Relaxed surfaces of La2NiPtO6 (P21/c)

Miller indices refer to the conventional cell with roughly a = 5.6 Å, b = 5.7 Å, c = 9.6 Å, beta = 125.1°. A slab's termination, or an adsorbate's site, needn't be the most stable one. Unless it was free, the lattice is the bulk crystal's, which may come from another functional.

A (011) slab (24 La, 12 Ni, 72 O and 12 Pt atoms), relaxed in r2SCAN:
120
Lattice="11.1291 0 0 5.5442 9.7128 0 0 0 29.4336" pbc="T T F"
Ni 8.155 8.243 8.385
Ni 11.343 3.11 8.476
O 12.742 4.321 8.517
O 7.222 4.295 8.618
O 11.782 1.405 8.676
La 5.549 6.013 8.81
La 11.344 6.453 8.837
O 9.464 9.407 8.806
O 6.425 8.29 8.906
O 5.788 1.673 8.994
O 12.187 8.538 9.033
La 8.05 1.813 9.123
O 14.371 6.529 9.072
O 8.939 6.66 9.079
O 14.905 9.594 9.15
La 3.095 1.908 9.238
O 10.091 4.186 9.304
O 4.34 3.986 9.398
Pt 11.138 0.057 10.033
Pt 5.481 0.046 10.077
Pt 13.869 4.914 10.122
Pt 8.389 4.969 10.087
La 13.883 8.118 10.831
O 6.709 5.848 10.852
O 12.236 5.917 10.859
O 1.761 0.378 11.108
O 2.222 3.201 11.127
O 7.947 3.251 11.086
O 7.121 0.548 11.199
O 4.397 1.349 11.25
O 10.154 1.357 11.271
La 8.322 7.977 11.276
O 10.64 8.201 11.364
O 5.078 8.301 11.384
La 5.564 3.443 11.483
La 11.022 3.553 11.568
O 3.946 5.517 11.641
O 9.469 5.596 11.75
Ni 2.752 1.691 12.361
Ni 8.397 1.735 12.38
Ni 5.52 6.578 12.405
Ni 11.148 6.584 12.452
O 12.803 7.605 13.119
O 7.161 7.488 13.248
La 11.229 9.647 13.309
La 5.571 9.686 13.315
O 3.274 0.104 13.542
O 6.031 4.904 13.464
O 11.657 4.933 13.526
O 6.717 2.141 13.556
O 12.264 2.11 13.57
O 3.931 2.963 13.567
O 9.495 2.998 13.57
O 8.81 0.202 13.657
La 14.018 5.153 13.778
La 8.389 5.139 13.885
O 9.971 7.238 14.002
O 4.414 7.254 13.987
Pt 5.576 3.375 14.715
Pt 11.14 3.375 14.715
Pt 8.348 8.232 14.715
Pt 13.912 8.232 14.715
O 6.724 9.225 15.428
O 12.281 9.209 15.444
La 2.762 1.611 15.547
La 8.263 1.598 15.654
O 13.47 6.549 15.773
O 10.624 1.817 15.905
O 7.22 3.787 15.863
O 12.786 3.752 15.861
O 4.434 4.609 15.875
O 10.016 4.64 15.86
O 7.877 6.646 15.888
O 5.12 1.847 15.966
La 5.466 6.816 16.123
La 11.124 6.777 16.117
O 9.534 8.975 16.183
O 15.021 8.858 16.311
Ni 5.631 0.172 17.026
Ni 11.133 0.166 16.979
Ni 13.883 5.015 17.052
Ni 8.399 5.059 17.07
O 1.682 1.154 17.681
O 7.206 1.233 17.79
La 11.258 3.197 17.864
La 5.587 3.307 17.949
O 11.617 8.162 18.047
O 6.055 8.262 18.066
O 6.754 5.401 18.181
O 12.126 5.393 18.159
O 4.03 6.203 18.232
La 8.373 8.487 18.156
O 3.204 3.499 18.345
O 8.929 3.549 18.303
O 9.39 6.372 18.322
O 10.044 0.833 18.571
O 4.442 0.902 18.579
La 13.942 8.345 18.601
Pt 2.762 1.781 19.344
Pt 8.411 1.837 19.309
Pt 5.671 6.704 19.354
Pt 11.142 6.693 19.397
O 6.811 2.765 20.033
O 12.189 2.564 20.127
La 8.056 4.842 20.193
La 3.102 4.937 20.309
O 12.919 6.868 20.281
O 2.212 0.091 20.352
O 7.909 0.222 20.36
O 5.364 5.077 20.437
O 15.638 7.925 20.398
O 10.27 8.173 20.525
La 10.936 0.298 20.595
La 5.602 0.737 20.622
O 7.232 7.056 20.625
O 3.929 2.455 20.813
O 10.498 5.345 20.754
O 9.538 2.43 20.914
Ni 10.938 3.64 20.955
Ni 8.541 8.22 21.046

A (011) slab (24 La, 12 Ni, 72 O and 12 Pt atoms), relaxed in r2SCAN with the first 40 atoms held:
120
Lattice="11.1291 0 0 5.5442 9.7128 0 0 0 28.6865" pbc="T T F"
O 7.209 4.275 12.418
O 12.774 4.275 12.418
La 5.618 6.381 12.599
La 11.183 6.381 12.599
O 6.047 1.624 12.736
O 11.612 1.624 12.736
O 6.692 8.541 12.841
O 12.256 8.541 12.841
O 9.487 9.41 12.813
O 15.052 9.41 12.813
O 8.82 6.603 12.908
O 14.384 6.603 12.908
La 2.846 1.845 13.047
La 8.411 1.845 13.047
O 4.414 3.968 13.232
O 9.979 3.968 13.232
Pt 5.575 0.083 13.97
Pt 11.139 0.083 13.97
Pt 8.347 4.94 13.97
Pt 13.911 4.94 13.97
O 6.715 5.911 14.707
O 12.279 5.911 14.707
La 8.283 8.035 14.893
La 13.847 8.035 14.893
O 2.31 3.276 15.032
O 7.874 3.276 15.032
O 1.642 0.469 15.127
O 7.207 0.469 15.127
O 4.437 1.338 15.099
O 10.002 1.338 15.099
O 5.082 8.255 15.203
O 10.646 8.255 15.203
La 5.511 3.499 15.34
La 11.075 3.499 15.34
O 3.92 5.604 15.521
O 9.484 5.604 15.521
Ni 2.792 1.73 16.269
Ni 8.357 1.73 16.269
Ni 5.565 6.586 16.269
Ni 11.129 6.586 16.269
O 1.574 0.922 8.029
O 7.138 0.922 8.029
La 5.622 2.803 8.012
La 11.187 2.803 8.012
O 3.313 3.204 8.33
O 8.878 3.204 8.33
O 5.883 8.009 8.312
O 11.447 8.009 8.312
O 6.372 5.081 8.372
O 11.936 5.081 8.372
O 3.736 6.223 8.397
O 9.3 6.223 8.397
La 8.309 8.331 8.48
La 13.874 8.331 8.48
O 4.32 0.694 8.639
O 9.885 0.694 8.639
Pt 2.773 1.642 9.419
Pt 8.337 1.642 9.419
Pt 5.455 6.479 9.356
Pt 11.02 6.479 9.356
O 6.626 2.615 10.105
O 12.19 2.615 10.105
La 8.222 4.754 10.062
La 13.787 4.755 10.062
O 7.165 6.897 10.486
O 12.73 6.897 10.486
O 7.857 9.666 10.489
O 13.421 9.666 10.489
La 5.518 0.179 10.641
La 11.082 0.179 10.641
O 4.427 7.757 10.578
O 9.992 7.757 10.578
O 4.977 5.025 10.722
O 10.542 5.025 10.722
O 3.934 2.286 10.981
O 9.499 2.286 10.981
Ni 5.52 3.316 11.643
Ni 11.084 3.316 11.643
Ni 8.332 8.12 11.654
Ni 13.897 8.12 11.654
O 7.186 7.566 17.054
O 12.751 7.566 17.054
La 5.61 9.672 17.081
La 11.175 9.672 17.081
O 6.024 4.876 17.371
O 11.588 4.876 17.371
La 8.347 5.177 17.466
La 13.912 5.177 17.466
O 3.247 0.194 17.558
O 8.812 0.194 17.558
O 6.599 2.121 17.595
O 12.164 2.121 17.595
O 3.828 3.017 17.582
O 9.393 3.017 17.582
O 4.425 7.296 17.803
O 9.989 7.296 17.803
Pt 8.334 8.216 18.626
Pt 13.898 8.216 18.626
Pt 5.473 3.432 18.748
Pt 11.037 3.432 18.748
O 6.685 9.203 19.35
O 12.25 9.203 19.349
La 2.591 1.586 19.437
La 8.156 1.586 19.437
O 4.481 4.88 19.733
O 10.046 4.88 19.733
O 7.799 6.533 19.672
O 13.364 6.533 19.672
La 5.491 6.967 19.797
La 11.055 6.967 19.797
O 7.068 3.642 19.988
O 12.633 3.642 19.988
Ni 5.21 0.461 20.145
Ni 10.775 0.461 20.146
O 4.774 2.186 20.189
O 10.338 2.186 20.189
O 9.502 8.793 20.2
O 15.067 8.793 20.2
Ni 2.777 4.839 20.391
Ni 8.341 4.839 20.391

A (010) slab (16 La, 8 Ni, 48 O and 8 Pt atoms), relaxed in r2SCAN:
80
Lattice="9.6484 0 0 3.2533 9.1083 0 0 0 26.4814" pbc="T T F"
O 7.162 3.835 8.023
O 3.964 8.389 8.023
O 3.652 1.498 8.082
O 10.102 6.052 8.082
La 4.863 3.326 8.743
La 11.314 7.88 8.743
O 9.925 3.097 8.944
O 6.728 7.652 8.944
Ni 4.62 0.122 9.066
O 6.226 1.444 9.114
Pt 8.046 2.392 9.056
Ni 11.071 4.676 9.066
O 3.029 5.998 9.114
Pt 4.848 6.946 9.056
La 1.669 1.137 9.168
La 8.12 5.691 9.168
O 8.728 0.737 10.133
O 5.53 5.291 10.133
O 2.86 3.426 10.188
O 9.311 7.98 10.188
O 3.928 0.686 10.791
O 7.658 3.286 10.782
O 10.379 5.24 10.791
O 4.46 7.84 10.782
La 6.504 1.001 11.536
La 3.306 5.555 11.536
O 1.371 1.474 11.682
O 7.822 6.028 11.682
Pt 3.237 2.25 11.833
Ni 6.465 4.539 11.776
Pt 9.688 6.804 11.833
Ni 3.268 9.093 11.776
O 5.121 3.004 11.89
O 11.572 7.558 11.89
La 9.696 3.399 12.141
La 6.499 7.954 12.141
O 8.446 1.105 12.998
O 2.578 3.781 13.015
O 5.248 5.659 12.998
O 9.029 8.335 13.015
O 3.622 1.105 13.484
O 7.402 3.781 13.467
O 10.072 5.659 13.483
O 4.205 8.335 13.467
La 4.872 3.399 14.341
La 11.323 7.953 14.341
Pt 8.061 2.25 14.648
O 9.945 3.004 14.591
Pt 4.863 6.804 14.648
O 6.747 7.558 14.591
Ni 1.641 4.539 14.706
Ni 8.092 9.093 14.706
O 6.196 1.474 14.799
O 2.998 6.028 14.799
La 1.68 1.001 14.946
La 8.13 5.555 14.946
O 8.752 0.686 15.69
O 2.833 3.286 15.699
O 5.555 5.24 15.69
O 9.284 7.84 15.699
O 3.903 0.737 16.349
O 7.684 3.426 16.293
O 10.354 5.291 16.349
O 4.487 7.98 16.294
La 6.493 1.137 17.314
La 3.296 5.691 17.314
Ni 9.444 0.122 17.416
O 1.402 1.444 17.368
Pt 3.222 2.392 17.426
Ni 6.247 4.676 17.416
O 7.853 5.998 17.368
Pt 9.673 6.946 17.426
O 5.101 3.097 17.537
O 11.552 7.651 17.537
La 9.687 3.326 17.739
La 6.49 7.88 17.739
O 8.476 1.498 18.399
O 5.278 6.052 18.399
O 2.337 3.835 18.459
O 8.788 8.389 18.459

A (11-3) slab (32 La, 16 Ni, 96 O and 16 Pt atoms), relaxed in r2SCAN:
160
Lattice="11.204 0 0 -0.1619 15.8673 0 0 0 27.1941" pbc="T T F"
O 1.443 0.224 8.074
O 1.362 8.158 8.074
O 9.868 7.744 8.264
O 9.787 15.677 8.264
O 4.509 0.246 8.438
O 4.428 8.18 8.439
O 0.943 3.892 8.487
O 0.862 11.825 8.487
La 0.269 6.081 8.92
La 0.188 14.015 8.92
O 2.794 6 9.052
O 2.713 13.934 9.052
La 0.103 1.849 9.167
La 0.022 9.782 9.167
Pt 8.38 0.063 9.321
Pt 8.299 7.997 9.321
O 8.826 2.128 9.404
O 7.788 5.983 9.403
O 8.745 10.062 9.404
O 7.707 13.917 9.403
Pt 2.785 0.045 9.472
Ni 2.534 4.1 9.548
Pt 2.704 7.978 9.472
Ni 2.453 12.034 9.548
Ni 8.421 4.082 9.628
La 5.381 6.319 9.559
Ni 8.34 12.015 9.628
La 5.3 14.253 9.559
La 5.277 2.019 9.683
La 5.196 9.953 9.683
O 2.787 2.064 9.913
O 2.706 9.997 9.913
O 4.418 4.255 10.341
O 4.337 12.188 10.341
O 6.731 0.399 10.544
O 9.992 4.669 10.55
O 6.65 8.333 10.544
O 9.911 12.602 10.55
O 1.075 7.626 10.666
O 0.994 15.56 10.666
O 7.034 3.592 10.865
O 6.953 11.526 10.865
O 3.962 7.659 11.066
O 3.881 15.593 11.066
O 9.508 7.889 11.201
O 9.427 15.823 11.201
O 1.657 4.409 11.252
O 1.576 12.343 11.252
O 11.163 2.165 11.655
O 11.082 10.098 11.655
La 8.532 1.96 11.976
La 8.456 5.985 12.044
La 8.451 9.894 11.976
La 8.375 13.919 12.044
Pt 5.493 4.081 12.099
O 6.005 6.05 12.108
Pt 5.412 12.014 12.099
O 5.925 13.984 12.108
Ni 5.584 0.106 12.246
O 5.014 2.1 12.164
Pt 11.105 4.137 12.183
Ni 5.503 8.04 12.246
O 4.933 10.034 12.164
Pt 11.024 12.071 12.183
Ni 11.17 0.153 12.281
La 2.583 2.362 12.34
Ni 11.089 8.086 12.281
La 2.502 10.296 12.34
La 2.496 6.309 12.403
La 2.415 14.243 12.403
O 11.089 6.093 12.77
O 11.008 14.027 12.77
O 9.388 3.81 13.234
O 9.307 11.743 13.234
O 3.875 4.478 13.284
O 3.794 12.411 13.284
O 1.642 0.454 13.415
O 7.206 0.549 13.373
O 1.561 8.387 13.415
O 7.125 8.483 13.373
O 1.037 3.738 13.821
O 6.601 3.833 13.779
O 0.956 11.672 13.821
O 6.52 11.767 13.779
O 4.287 7.743 13.91
O 4.206 15.677 13.91
O 10.059 0.477 13.96
O 9.978 8.411 13.96
O 8.277 6.127 14.424
O 8.196 14.061 14.424
La 5.666 5.912 14.791
La 5.585 13.845 14.791
La 5.66 1.925 14.854
Ni 8.277 4.134 14.914
Ni 2.659 4.181 14.948
La 5.579 9.859 14.854
Ni 2.578 12.115 14.948
Ni 8.196 12.068 14.914
Pt 8.342 0.15 15.011
O 3.229 2.187 15.03
Pt 8.261 8.083 15.011
O 3.148 10.121 15.03
Pt 2.75 0.207 15.095
O 2.156 6.171 15.086
Pt 2.669 8.14 15.095
O 2.076 14.104 15.086
La 10.915 2.327 15.218
La 10.91 6.235 15.15
La 10.834 10.26 15.218
La 10.829 14.169 15.15
O 8.284 2.122 15.539
O 8.203 10.056 15.539
O 6.505 7.811 15.942
O 6.424 15.745 15.942
O 9.858 4.331 15.993
O 9.777 12.265 15.993
O 4.2 4.562 16.128
O 4.119 12.495 16.128
O 1.209 0.695 16.329
O 1.128 8.629 16.329
O 7.087 4.594 16.529
O 7.006 12.528 16.529
O 9.373 7.552 16.644
O 9.293 15.486 16.644
O 1.512 3.888 16.65
O 1.431 11.821 16.65
O 3.825 0.033 16.853
O 3.744 7.966 16.853
O 5.456 2.223 17.281
O 5.375 10.157 17.281
La 2.966 2.268 17.511
La 2.885 10.201 17.511
Ni 5.709 0.187 17.646
Ni 11.026 0.206 17.566
La 2.781 5.902 17.635
Ni 5.628 8.121 17.646
Ni 10.945 8.139 17.566
La 2.7 13.835 17.635
Pt 5.458 4.242 17.722
Pt 5.377 12.176 17.722
O 10.621 2.159 17.79
O 0.374 6.237 17.791
O 10.54 10.093 17.79
O 0.293 14.171 17.791
Pt 11.067 4.224 17.873
Pt 10.986 12.157 17.873
La 8.14 2.438 18.027
La 8.059 10.372 18.027
O 5.368 6.221 18.142
O 5.287 14.154 18.142
La 7.893 6.14 18.274
La 7.812 14.073 18.274
O 7.3 0.395 18.707
O 7.219 8.329 18.707
O 3.734 4.041 18.756
O 3.653 11.974 18.756
O 9.498 4.477 18.93
O 9.417 12.411 18.93
O 6.8 4.063 19.12
O 6.719 11.997 19.12

A (111) slab (32 La, 16 Ni, 96 O and 16 Pt atoms), relaxed in r2SCAN:
160
Lattice="11.1837 0 0 0.2027 15.8668 0 0 0 26.462" pbc="T T F"
O 9.326 4.015 8.021
O 9.428 11.948 8.021
O 7.429 0.042 8.065
O 3.737 4.011 8.07
O 1.906 7.756 8.136
O 7.53 7.976 8.065
O 3.838 11.944 8.07
O 2.007 15.689 8.136
O 11.015 1.896 8.587
O 11.116 9.829 8.587
La 8.418 1.913 8.868
La 8.52 9.847 8.868
La 2.718 1.742 9.04
La 8.452 6.021 8.953
La 2.819 9.676 9.04
La 8.554 13.954 8.953
O 5.112 1.87 9.126
Pt 10.999 3.815 9.078
Pt 5.42 3.875 9.085
La 2.628 5.816 9.124
O 6.003 5.852 9.147
Ni 0.239 7.932 9.134
Ni 5.856 7.882 9.095
O 5.214 9.804 9.126
Pt 11.101 11.749 9.078
Pt 5.521 11.808 9.085
La 2.729 13.749 9.124
O 6.105 13.785 9.147
Ni 5.958 15.816 9.095
Ni 0.34 15.865 9.133
O 11.131 5.878 9.436
O 11.232 13.812 9.436
O 1.599 3.605 10.115
O 1.701 11.539 10.115
O 9.535 0.247 10.18
O 7.173 3.52 10.192
O 4.043 7.517 10.166
O 9.636 8.181 10.179
O 7.275 11.453 10.192
O 4.144 15.451 10.166
O 6.686 0.214 10.81
O 1.143 0.325 10.771
O 10.099 3.759 10.829
O 4.478 4.17 10.796
O 6.788 8.148 10.81
O 1.244 8.258 10.771
O 10.2 11.693 10.829
O 4.579 12.103 10.796
O 8.362 5.92 11.354
O 8.464 13.854 11.354
La 5.773 6.044 11.688
La 5.874 13.978 11.688
La 5.691 2.139 11.757
Ni 2.765 3.894 11.776
Ni 8.382 3.931 11.803
O 2.366 5.893 11.762
Pt 2.892 7.861 11.83
Pt 8.486 7.89 11.844
La 5.792 10.073 11.757
Ni 2.866 11.827 11.776
Ni 8.484 11.865 11.803
O 2.468 13.826 11.762
Pt 2.993 15.794 11.83
Pt 8.588 15.824 11.844
O 3.262 1.904 11.855
La 11.147 5.775 11.896
O 3.364 9.837 11.855
La 11.248 13.708 11.896
La 11.047 1.831 12.022
La 11.148 9.764 12.022
O 8.456 1.943 12.283
O 8.557 9.877 12.283
O 1.157 3.624 12.973
O 6.745 4.214 12.96
O 10.155 7.649 12.983
O 1.259 11.557 12.973
O 6.847 12.148 12.96
O 10.256 15.582 12.983
O 4.471 7.466 13.056
O 4.573 15.4 13.056
O 9.621 4.349 13.406
O 9.722 12.282 13.406
O 1.649 0.258 13.489
O 3.937 4.166 13.479
O 7.347 7.601 13.502
O 1.751 8.191 13.489
O 4.038 12.099 13.479
O 7.448 15.534 13.502
O 5.535 1.938 14.179
O 5.636 9.872 14.179
La 2.943 2.051 14.44
La 3.045 9.984 14.44
O 10.728 1.977 14.607
Pt 5.606 3.924 14.618
Pt 11.2 3.954 14.632
La 2.945 6.04 14.566
O 10.829 9.911 14.607
Pt 5.707 11.858 14.618
Pt 11.302 11.888 14.632
La 3.046 13.973 14.566
La 8.3 1.742 14.705
O 0.541 5.922 14.7
Ni 0.143 7.921 14.686
Ni 5.709 7.884 14.659
La 8.401 9.676 14.705
O 0.643 13.855 14.7
Ni 5.811 15.817 14.659
Ni 0.244 15.854 14.686
La 8.319 5.771 14.774
La 8.421 13.704 14.774
O 5.729 5.895 15.108
O 5.831 13.828 15.108
O 3.892 0.122 15.633
O 3.993 8.055 15.633
O 1.664 3.557 15.691
O 7.304 3.667 15.652
O 9.614 7.645 15.666
O 1.765 11.49 15.691
O 7.405 11.6 15.652
O 9.715 15.578 15.666
O 1.207 0.276 16.347
O 6.817 0.362 16.27
O 4.456 3.634 16.282
O 10.049 4.297 16.296
O 1.309 8.21 16.347
O 6.919 8.295 16.27
O 4.557 11.568 16.283
O 10.15 12.231 16.296
O 2.961 5.937 17.026
O 3.063 13.87 17.026
O 8.878 2.011 17.336
Ni 2.669 3.883 17.328
La 0.28 5.999 17.338
O 8.088 5.963 17.315
O 8.979 9.945 17.336
Ni 2.771 11.817 17.328
La 0.382 13.932 17.338
O 8.19 13.897 17.315
Pt 8.571 0.006 17.377
Pt 2.991 0.066 17.384
La 0.089 2.139 17.422
Ni 8.235 3.933 17.367
Pt 8.672 7.94 17.377
Pt 3.092 7.999 17.384
La 0.19 10.073 17.422
Ni 8.337 11.866 17.367
La 5.639 5.794 17.509
La 5.741 13.727 17.509
La 5.572 1.968 17.594
La 5.674 9.902 17.594
O 2.976 1.986 17.875
O 3.077 9.919 17.875
O 1.002 4.059 18.326
O 1.104 11.993 18.326
O 6.561 3.839 18.397
O 4.766 7.8 18.441
O 10.355 7.804 18.392
O 6.663 11.772 18.397
O 4.867 15.734 18.441
O 10.457 15.738 18.392

A (10-1) slab (16 La, 8 Ni, 48 O and 8 Pt atoms), relaxed in r2SCAN:
80
Lattice="5.6555 0 0 0 15.7928 0 0 0 26.2893" pbc="T T F"
O 4.651 0.005 8.026
O 4.651 7.902 8.026
O 4.779 4.217 8.073
O 4.779 12.114 8.073
O 2.874 2.095 8.543
O 2.874 9.991 8.543
La 5.438 2.156 8.859
La 0.134 6.042 8.914
La 5.438 10.052 8.859
La 0.134 13.939 8.914
Pt 2.932 0.171 9.02
Pt 2.932 8.068 9.02
Ni 3.079 4.053 9.051
Ni 3.079 11.949 9.051
O 2.669 6.007 9.32
O 2.669 13.903 9.32
O 1.159 0.444 10.08
O 1.159 8.34 10.08
O 1.222 3.669 10.184
O 1.222 11.565 10.184
O 3.98 3.581 10.713
O 3.98 11.478 10.713
O 3.884 0.215 10.761
O 3.884 8.111 10.761
O 5.498 5.937 11.257
O 5.498 13.833 11.257
Ni 5.623 0.026 11.72
La 2.466 1.998 11.688
Ni 5.623 7.923 11.72
La 2.466 9.894 11.688
Pt 5.628 3.978 11.777
La 2.995 5.91 11.776
Pt 5.628 11.874 11.777
La 2.995 13.807 11.776
O 0.047 2.001 12.241
O 0.047 9.897 12.241
O 1.6 4.345 12.935
O 1.59 7.537 12.899
O 1.6 12.241 12.935
O 1.59 15.434 12.899
O 4.418 4.343 13.39
O 4.428 7.536 13.354
O 4.418 12.24 13.39
O 4.428 15.432 13.354
O 2.875 1.983 14.048
O 2.875 9.88 14.048
Pt 2.801 0.006 14.512
La 0.167 5.97 14.514
Pt 2.8 7.903 14.512
La 0.167 13.866 14.514
La 5.293 1.986 14.601
Ni 2.796 3.958 14.57
La 5.293 9.883 14.601
Ni 2.796 11.854 14.57
O 2.67 5.944 15.032
O 2.67 13.84 15.032
O 1.057 3.769 15.528
O 1.056 11.665 15.528
O 1.153 0.403 15.576
O 1.153 8.299 15.576
O 4.05 0.315 16.105
O 4.05 8.212 16.105
O 3.986 3.54 16.209
O 3.986 11.437 16.209
O 5.497 5.874 16.969
O 5.497 13.77 16.969
Ni 0.251 7.828 17.238
Ni 0.251 15.724 17.238
Pt 0.104 3.813 17.269
Pt 0.104 11.709 17.269
La 2.61 1.828 17.43
La 2.962 5.838 17.375
La 2.61 9.725 17.43
La 2.962 13.735 17.375
O 0.046 1.889 17.746
O 0.046 9.785 17.747
O 1.951 7.663 18.216
O 1.951 15.56 18.216
O 1.823 3.979 18.263
O 1.823 11.875 18.263

A (100) slab (16 La, 8 Ni, 48 O and 8 Pt atoms), relaxed in r2SCAN:
80
Lattice="5.6555 0 0 0 9.6484 0 0 0 33.8565" pbc="T T F"
O 3.806 8.808 8.423
Ni 5.479 9.407 8.424
O 4.477 3.775 8.653
La 5.273 6.086 8.916
O 1.047 8.139 8.969
La 2.948 1.908 9.076
O 1.631 3.759 9.173
O 0.371 1.319 9.268
O 3.013 6.204 9.308
Pt 2.805 8.046 10.01
Pt 0.018 3.14 10.119
O 2.713 0.29 10.818
O 5.598 5.012 10.919
O 4.495 7.697 11.135
O 3.927 2.766 11.16
La 2.569 4.85 11.229
La 0.344 9.59 11.375
O 1.721 7.343 11.615
O 1.175 2.538 11.704
Ni 2.833 1.612 12.402
Ni 0.012 6.449 12.362
O 4.51 0.667 13.114
O 4.001 5.509 13.115
La 3.137 8.065 13.44
O 1.681 0.351 13.537
La 5.389 3.28 13.459
O 1.182 5.216 13.517
O 2.964 2.968 13.923
O 5.576 7.803 13.873
Pt 0.017 0.025 14.66
Pt 2.838 4.858 14.653
O 0.124 1.912 15.398
O 2.733 6.746 15.39
La 2.569 1.606 15.842
O 4.486 4.505 15.796
La 0.289 6.439 15.837
O 4.022 9.317 15.792
O 1.672 4.217 16.197
O 1.173 9.024 16.204
Ni 0.014 3.254 16.93
Ni 2.841 8.074 16.93
O 4.001 2.305 17.655
O 4.499 7.112 17.663
La 5.397 0.074 18.019
La 3.117 4.889 18.023
O 1.194 2.011 18.068
O 1.658 6.824 18.064
O 5.561 4.582 18.47
O 2.952 9.416 18.462
Pt 2.845 1.655 19.2
Pt 0.01 6.47 19.207
O 0.136 8.36 19.937
O 2.748 3.526 19.987
O 4.509 1.33 20.323
O 4.01 6.112 20.343
La 0.31 3.263 20.421
La 2.561 8.049 20.402
O 1.683 1.013 20.745
O 1.174 5.819 20.744
Ni 0.005 0.068 21.458
Ni 2.84 4.88 21.498
O 4.549 3.986 22.245
O 4.003 8.791 22.156
La 3.171 1.738 22.485
La 5.397 6.478 22.632
O 1.667 3.631 22.725
O 1.1 8.563 22.699
O 2.77 6.316 22.941
O 5.541 1.39 23.04
Pt 2.846 8.189 23.741
Pt 5.633 3.283 23.85
O 3.2 0.362 24.592
O 0.186 5.124 24.552
O 4.459 7.569 24.687
La 0.12 9.421 24.784
O 3.875 3.19 24.891
La 2.446 5.243 24.945
O 1.649 7.554 25.206
Ni 2.651 1.922 25.436
O 0.978 2.518 25.436

A (10-2) slab (16 La, 8 Ni, 48 O and 8 Pt atoms), relaxed in r2SCAN:
80
Lattice="5.6555 0 0 0 9.6718 0 0 0 33.8123" pbc="T T F"
O 3.065 2.933 8.443
Ni 2.688 4.695 8.373
O 5.442 7.882 8.773
O 0.941 5.023 8.915
La 5.636 2.745 8.968
O 1.537 0.598 9.075
La 3.173 8.286 9.087
O 4.414 0.698 9.319
O 3.767 5.829 9.335
Pt 2.872 1.699 10.054
Pt 5.59 6.404 10.069
O 1.645 7.321 10.781
O 1.268 2.671 10.858
O 4.167 2.954 11.041
La 0.298 9.536 11.079
O 4.489 7.65 11.249
La 2.567 4.845 11.312
O 2.755 0.279 11.522
O 0.147 5.121 11.702
Ni 0.01 3.244 12.368
Ni 2.829 8.049 12.364
O 5.547 1.305 13.046
O 2.941 6.196 13.189
La 3.112 1.606 13.502
O 1.684 3.58 13.546
O 1.173 8.43 13.471
La 5.395 6.486 13.576
O 4.451 3.844 13.923
O 3.994 8.729 13.902
Pt 0.007 9.665 14.594
Pt 2.834 4.818 14.679
O 1.668 0.927 15.315
O 1.189 5.785 15.387
O 4.492 1.212 15.728
La 0.278 3.152 15.717
La 2.557 8.017 15.727
O 3.992 6.068 15.8
O 0.112 8.329 16.138
O 2.723 3.48 16.182
Ni 2.836 1.581 16.884
Ni 0.008 6.435 16.928
O 5.551 4.537 17.63
O 2.94 9.36 17.674
O 1.164 1.949 18.012
La 5.385 0 18.085
La 3.105 4.865 18.095
O 1.664 6.805 18.085
O 4.017 2.232 18.425
O 4.495 7.09 18.498
Pt 0.006 3.199 19.133
Pt 2.834 8.024 19.218
O 1.623 4.173 19.889
O 1.166 8.96 19.91
La 2.568 1.531 20.237
O 4.512 4.437 20.267
La 0.284 6.411 20.31
O 4.001 9.259 20.341
O 0.113 1.821 20.624
O 2.719 6.712 20.766
Ni 2.838 4.773 21.444
Ni 0.001 9.639 21.448
O 2.974 2.896 22.11
O 5.582 7.738 22.29
La 5.394 3.172 22.5
O 1.661 0.367 22.563
La 3.126 8.153 22.733
O 1.339 5.063 22.771
O 4.473 0.696 23.031
O 4.096 5.346 22.955
Pt 2.762 1.613 23.743
Pt 0.045 6.318 23.758
O 0.939 2.188 24.477
O 1.586 7.319 24.493
O 4.365 7.419 24.738
La 0.346 9.403 24.726
La 2.808 5.272 24.845
O 3.769 2.994 24.897
O 2.615 0.135 25.039
Ni 5.516 3.322 25.44
O 0.238 5.084 25.37
